Relaxed structures: R-3m Ba2PCl(0001) on P63/mmc BaAgSb(0001)

2 cells of Ba2PCl(0001) on 2 of BaAgSb(0001), with [2-1-10] along [2-1-10]; the film is strained by +4.3% and +4.3% in the plane and −3.4% along its normal. The learned potential PET-MAD placed the film on the substrate, for up to three pairs of terminations. DFT then relaxed up to 6 Å on each side of the interface, with the rest of the substrate held and the rest of the film rigid, and the same atoms of each slab alone.

The interface (10 Ag, 22 Ba, 6 Cl, 6 P and 10 Sb atoms), relaxed in r2SCAN+rVV10:
54
Lattice="-2.422 4.1951 0 -7.2661 -4.1951 0 0 0 57.6" pbc="T T F"
Ba -0.118 -0.065 6.889
Ag -4.78 -2.76 8.716
Sb -7.265 -1.396 8.675
Sb -2.412 -1.391 8.915
Ag -2.467 1.372 8.956
Ba -7.244 -4.181 11.136
Ba -4.873 -0.014 11.082
Sb -4.844 -2.797 13.422
Ag -7.266 -1.398 13.422
Ag -2.422 -1.398 13.422
Sb -2.422 1.398 13.422
Ba -4.844 0 15.725
Ba 0 0 15.725
Ag -4.844 -2.797 18.027
Sb -7.266 -1.398 18.027
Sb -2.422 -1.398 18.027
Ag -2.422 1.398 18.027
Ba -4.844 0 20.329
Ba 0 0 20.329
Sb -4.844 -2.797 22.631
Ag -7.266 -1.398 22.631
Ag -2.422 -1.398 22.631
Sb -2.422 1.398 22.631
Ba -4.811 0.018 24.918
Ba -2.455 4.175 24.961
Ag -7.28 1.389 27.018
Sb -7.285 -1.411 27.068
Ag -2.373 1.425 27.462
Sb -4.751 2.849 27.458
Ba -5.038 -0.115 29.09
Cl -7.562 1.225 30.276
Ba -7.741 -1.675 31.266
Ba -5.003 2.701 31.492
P -5.032 -0.112 32.876
P -2.718 4.021 33.109
Ba -7.514 1.251 34.467
Ba -2.676 1.248 34.696
Cl -7.517 -1.546 36.496
Cl -5.095 2.648 36.496
Ba -5.095 -0.149 38.47
Ba -2.672 4.046 38.47
P -7.517 1.25 40.094
P -2.673 1.25 40.094
Ba -7.517 -1.546 41.714
Ba -5.094 2.649 41.714
Cl -5.095 -0.148 43.689
Cl -2.673 4.047 43.689
Ba -2.614 1.28 45.7
Ba -7.576 1.211 45.752
P -5.103 2.641 47.25
P -7.509 -1.546 47.407
Ba -4.963 -0.076 48.87
Ba -2.826 3.955 49.052
Cl -2.755 1.2 50.654

The strained slab of R-3m Ba2PCl(0001) alone (12 Ba, 6 Cl and 6 P atoms), relaxed in r2SCAN+rVV10:
24
Lattice="-2.422 4.1951 0 -7.2661 -4.1951 0 0 0 34.56" pbc="T T F"
Cl -7.435 1.3 6.795
Ba -7.362 -1.454 8.37
Ba -5.224 2.574 8.562
P -2.685 4.041 10.013
P -5.086 -0.142 10.177
Ba -7.569 1.222 11.743
Ba -2.622 1.28 11.682
Cl -7.518 -1.547 13.684
Cl -5.096 2.648 13.684
Ba -5.095 -0.149 15.659
Ba -2.673 4.046 15.659
P -7.518 1.25 17.282
P -2.674 1.25 17.282
Ba -7.517 -1.546 18.903
Ba -5.095 2.648 18.903
Cl -5.096 -0.148 20.877
Cl -2.674 4.047 20.877
Ba -7.577 1.211 22.94
Ba -2.615 1.28 22.888
P -5.104 2.641 24.439
P -7.51 -1.546 24.596
Ba -4.964 -0.076 26.058
Ba -2.827 3.954 26.24
Cl -2.756 1.199 27.842
